Relaxed structures from a DFT study of one Pd atom on free-standing pristine monolayer h-BN, at 4% biaxial tension

They can include metastable forms and reference structures, such as a clean host or a free molecule. Learned potentials proposed many of the starting structures, and made any amorphous part.

A slab (B36N36Pd), relaxed in r2SCAN+rVV10:
73
Lattice="15.5963 0 0 -7.7981 13.5068 0 0 0 14" pbc="T T F"
N 1.312 0.746 6.019
N 3.903 0.748 6.018
N 6.498 0.749 6.021
N 9.093 0.748 6.021
N 11.684 0.746 6.021
N 14.298 0.749 5.957
B 2.605 1.499 6.019
B 5.2 1.5 6.02
B 7.797 1.499 6.022
B 10.392 1.498 6.023
N 0.004 3.012 6.02
N 2.602 3.002 6.021
N 5.2 3 6.022
N 7.797 3 6.024
N 10.395 3.001 6.027
N 12.993 3.013 6.024
B -1.3 3.758 6.02
B 1.302 3.756 6.019
B 3.9 3.751 6.021
B 6.499 3.751 6.023
B 9.097 3.751 6.025
B 11.695 3.756 6.025
N -1.3 5.256 6.02
N 1.301 5.255 6.019
N 3.899 5.252 6.021
N 6.498 5.251 6.024
N 9.097 5.252 6.026
N 11.696 5.255 6.024
B -2.6 6.005 6.022
B 0.001 6.005 6.02
B 2.6 6.003 6.019
B 5.199 6.002 6.022
B 7.798 6.002 6.025
B 10.397 6.003 6.024
N -2.599 7.504 6.022
N 0 7.504 6.021
N 2.599 7.503 6.019
N 5.198 7.502 6.022
N 7.799 7.502 6.024
N 10.398 7.503 6.023
B -3.899 8.253 6.022
B -1.3 8.254 6.021
B 1.299 8.253 6.019
B 3.898 8.251 6.019
B 6.499 8.252 6.023
B 9.099 8.251 6.022
N -3.898 9.753 6.021
N -1.3 9.754 6.021
N 1.298 9.753 6.019
N 3.896 9.75 6.018
N 6.498 9.751 6.023
N 9.101 9.75 6.02
B -5.197 10.502 6.018
B -2.599 10.503 6.02
B -0.001 10.504 6.02
B 2.597 10.502 6.017
B 5.195 10.5 6.02
B 7.802 10.499 6.021
N -5.194 12.002 6.016
N -2.598 12.004 6.02
N -0.002 12.004 6.02
N 2.595 12.002 6.016
N 5.189 11.995 6.02
N 7.807 11.995 6.02
B -6.492 12.751 6.017
B -3.896 12.754 6.018
B -1.3 12.755 6.02
B 1.297 12.754 6.019
B 3.893 12.752 6.017
B 0.018 1.51 6.054
B 12.98 1.509 6.06
B 6.499 12.735 6.058
Pd 14.27 0.744 8.043

A slab (B36N36Pd), relaxed in r2SCAN+rVV10:
73
Lattice="15.5963 0 0 -7.7981 13.5068 0 0 0 14" pbc="T T F"
N 1.302 0.783 6.017
N 3.9 0.772 6.017
N 6.498 0.771 6.015
N 9.096 0.771 6.015
N 11.694 0.772 6.018
N 14.292 0.783 6.018
B -0.001 1.529 6.014
B 2.6 1.526 6.016
B 5.198 1.522 6.015
B 7.797 1.522 6.015
B 10.396 1.522 6.016
B 12.994 1.526 6.016
N -0.001 3.027 6.011
N 2.599 3.026 6.014
N 5.198 3.023 6.015
N 7.797 3.022 6.015
N 10.396 3.023 6.015
N 12.994 3.026 6.014
B -1.302 3.775 6.012
B 1.299 3.775 6.012
B 3.899 3.774 6.014
B 6.497 3.772 6.015
B 9.096 3.772 6.015
B 11.695 3.774 6.014
N -1.301 5.275 6.013
N 1.298 5.275 6.013
N 3.897 5.274 6.014
N 6.497 5.273 6.015
N 9.097 5.272 6.015
N 11.696 5.273 6.014
B -2.6 6.024 6.013
B -0.001 6.024 6.012
B 2.598 6.024 6.013
B 5.197 6.022 6.014
B 7.797 6.023 6.016
B 10.397 6.022 6.014
N -2.599 7.524 6.013
N -0.001 7.524 6.012
N 2.597 7.524 6.013
N 5.195 7.521 6.014
N 7.797 7.522 6.018
N 10.399 7.521 6.014
B -3.898 8.273 6.012
B -1.3 8.274 6.012
B 1.298 8.274 6.012
B 3.896 8.273 6.012
B 6.494 8.27 6.016
B 9.1 8.27 6.016
N -3.896 9.773 6.011
N -1.3 9.775 6.012
N 1.297 9.775 6.012
N 3.893 9.773 6.011
N 6.488 9.766 6.017
N 9.106 9.766 6.017
B -5.194 10.522 6.013
B -2.598 10.525 6.012
B -0.001 10.525 6.012
B 2.595 10.525 6.012
B 5.191 10.522 6.013
N -5.188 12.024 6.017
N -2.596 12.026 6.013
N -0.001 12.026 6.013
N 2.594 12.026 6.013
N 5.185 12.023 6.017
N 7.797 12.027 5.956
B -3.895 12.776 6.015
B -1.299 12.777 6.014
B 1.297 12.777 6.014
B 3.892 12.776 6.016
B 7.797 10.506 6.056
B -6.482 12.787 6.055
B 6.48 12.787 6.056
Pd 7.793 12.022 8.044

A slab (B36N36Pd), relaxed in r2SCAN+rVV10:
73
Lattice="15.5963 0 0 -7.7981 13.5068 0 0 0 14" pbc="T T F"
N 1.307 0.721 6.018
N 3.902 0.728 6.013
N 6.499 0.729 6.015
N 9.095 0.729 6.015
N 11.691 0.728 6.013
N 14.286 0.721 6.018
B 2.604 1.477 6.015
B 5.2 1.48 6.014
B 7.797 1.48 6.015
B 10.393 1.48 6.014
B 12.989 1.477 6.015
N -0.001 2.982 5.956
N 2.611 2.978 6.018
N 5.202 2.98 6.016
N 7.797 2.981 6.017
N 10.392 2.98 6.016
N 12.983 2.978 6.018
B 3.903 3.731 6.017
B 6.499 3.732 6.017
B 9.095 3.732 6.017
B 11.69 3.731 6.017
N -1.305 5.245 6.018
N 1.302 5.245 6.018
N 3.9 5.234 6.02
N 6.498 5.232 6.018
N 9.096 5.232 6.018
N 11.694 5.234 6.02
B -2.603 5.988 6.017
B -0.001 5.99 6.014
B 2.6 5.988 6.017
B 5.198 5.983 6.018
B 7.797 5.983 6.018
B 10.396 5.983 6.018
N -2.602 7.488 6.015
N -0.001 7.489 6.012
N 2.599 7.488 6.015
N 5.198 7.484 6.018
N 7.797 7.483 6.019
N 10.396 7.484 6.018
B -3.901 8.235 6.016
B -1.302 8.237 6.014
B 1.299 8.237 6.014
B 3.899 8.235 6.016
B 6.497 8.234 6.018
B 9.096 8.234 6.018
N -3.9 9.735 6.016
N -1.301 9.736 6.015
N 1.298 9.736 6.015
N 3.897 9.735 6.016
N 6.497 9.734 6.018
N 9.097 9.734 6.018
B -5.199 10.484 6.017
B -2.6 10.485 6.015
B -0.001 10.486 6.014
B 2.598 10.485 6.015
B 5.197 10.484 6.016
B 7.797 10.484 6.019
N -5.197 11.982 6.016
N -2.599 11.985 6.015
N -0.001 11.986 6.015
N 2.597 11.985 6.015
N 5.195 11.982 6.016
N 7.797 11.983 6.02
B -6.496 12.732 6.018
B -3.898 12.734 6.014
B -1.3 12.736 6.015
B 1.298 12.736 6.015
B 3.896 12.734 6.014
B 6.494 12.732 6.018
B -0.001 1.461 6.058
B -1.318 3.742 6.056
B 1.316 3.742 6.056
Pd -0.003 2.971 8.044

A slab (B36N36Pd), relaxed in r2SCAN+rVV10:
73
Lattice="15.5963 0 0 -7.7981 13.5068 0 0 0 14" pbc="T T F"
N 1.29 0.756 5.956
N 3.901 0.753 6.018
N 6.493 0.755 6.014
N 9.088 0.755 6.014
N 11.683 0.755 6.014
N 14.274 0.752 6.018
B 5.194 1.505 6.016
B 7.79 1.506 6.014
B 10.386 1.506 6.014
B 12.981 1.505 6.016
N -0.014 3.019 6.018
N 2.593 3.019 6.017
N 5.191 3.008 6.018
N 7.789 3.007 6.016
N 10.387 3.007 6.016
N 12.985 3.008 6.019
B -1.312 3.762 6.017
B 1.29 3.764 6.014
B 3.891 3.762 6.016
B 6.489 3.757 6.016
B 9.088 3.757 6.015
B 11.687 3.757 6.016
N -1.311 5.262 6.014
N 1.29 5.263 6.012
N 3.89 5.262 6.014
N 6.489 5.258 6.016
N 9.088 5.258 6.016
N 11.687 5.258 6.016
B -2.61 6.01 6.014
B -0.011 6.011 6.013
B 2.59 6.011 6.012
B 5.19 6.01 6.014
B 7.788 6.008 6.015
B 10.387 6.008 6.016
N -2.609 7.509 6.014
N -0.01 7.511 6.013
N 2.589 7.511 6.013
N 5.188 7.509 6.014
N 7.788 7.508 6.016
N 10.388 7.508 6.016
B -3.908 8.258 6.014
B -1.309 8.26 6.013
B 1.29 8.26 6.013
B 3.889 8.26 6.013
B 6.488 8.258 6.014
B 9.088 8.259 6.016
N -3.906 9.757 6.014
N -1.308 9.759 6.013
N 1.29 9.76 6.013
N 3.888 9.759 6.013
N 6.486 9.757 6.014
N 9.088 9.758 6.018
B -5.205 10.506 6.017
B -2.607 10.508 6.013
B -0.009 10.51 6.013
B 2.589 10.51 6.013
B 5.187 10.508 6.012
B 7.785 10.506 6.016
N -5.2 12.002 6.018
N -2.605 12.009 6.012
N -0.009 12.01 6.013
N 2.588 12.01 6.013
N 5.184 12.009 6.012
N 7.779 12.002 6.017
B -3.903 12.758 6.014
B -1.307 12.761 6.013
B 1.29 12.761 6.013
B 3.886 12.761 6.012
B 6.482 12.758 6.014
B -0.027 1.516 6.057
B 2.607 1.516 6.055
B -6.508 12.742 6.056
Pd 1.276 0.756 8.044

A slab (B36N36Pd), relaxed in r2SCAN+rVV10:
73
Lattice="15.5963 0 0 -7.7981 13.5068 0 0 0 14" pbc="T T F"
Pd 1.296 0.729 5.956
B -0.033 1.5 7.946
B 2.601 1.5 7.944
B -6.514 12.726 7.943
N 1.284 0.74 8.044
N 3.896 0.737 7.983
N 6.487 0.739 7.987
N 9.083 0.739 7.987
N 11.678 0.739 7.987
N 14.269 0.737 7.983
B 5.189 1.489 7.985
B 7.784 1.49 7.987
B 10.381 1.49 7.987
B 12.976 1.489 7.985
N -0.019 3.003 7.983
N 2.588 3.003 7.982
N 5.186 2.992 7.982
N 7.784 2.991 7.985
N 10.381 2.991 7.985
N 12.979 2.992 7.983
B -1.317 3.747 7.985
B 1.284 3.749 7.986
B 3.886 3.747 7.984
B 6.484 3.742 7.985
B 9.082 3.741 7.986
B 11.681 3.742 7.985
N -1.316 5.246 7.987
N 1.284 5.247 7.989
N 3.885 5.246 7.987
N 6.484 5.243 7.985
N 9.083 5.242 7.985
N 11.681 5.243 7.985
B -2.616 5.994 7.987
B -0.016 5.995 7.988
B 2.585 5.995 7.988
B 5.184 5.994 7.987
B 7.783 5.992 7.986
B 10.382 5.992 7.986
N -2.614 7.493 7.987
N -0.015 7.495 7.988
N 2.584 7.495 7.988
N 5.183 7.493 7.987
N 7.783 7.492 7.985
N 10.383 7.492 7.985
B -3.914 8.242 7.987
B -1.315 8.244 7.988
B 1.284 8.244 7.989
B 3.884 8.244 7.988
B 6.482 8.242 7.987
B 9.083 8.243 7.985
N -3.911 9.741 7.987
N -1.313 9.743 7.988
N 1.284 9.744 7.988
N 3.882 9.743 7.988
N 6.48 9.741 7.987
N 9.083 9.742 7.983
B -5.211 10.49 7.985
B -2.612 10.493 7.989
B -0.014 10.494 7.989
B 2.583 10.494 7.989
B 5.181 10.493 7.989
B 7.779 10.49 7.984
N -5.205 11.986 7.983
N -2.61 11.993 7.989
N -0.014 11.994 7.988
N 2.583 11.995 7.988
N 5.179 11.993 7.989
N 7.774 11.986 7.983
B -3.908 12.742 7.987
B -1.312 12.745 7.989
B 1.284 12.745 7.988
B 3.881 12.745 7.989
B 6.477 12.742 7.987
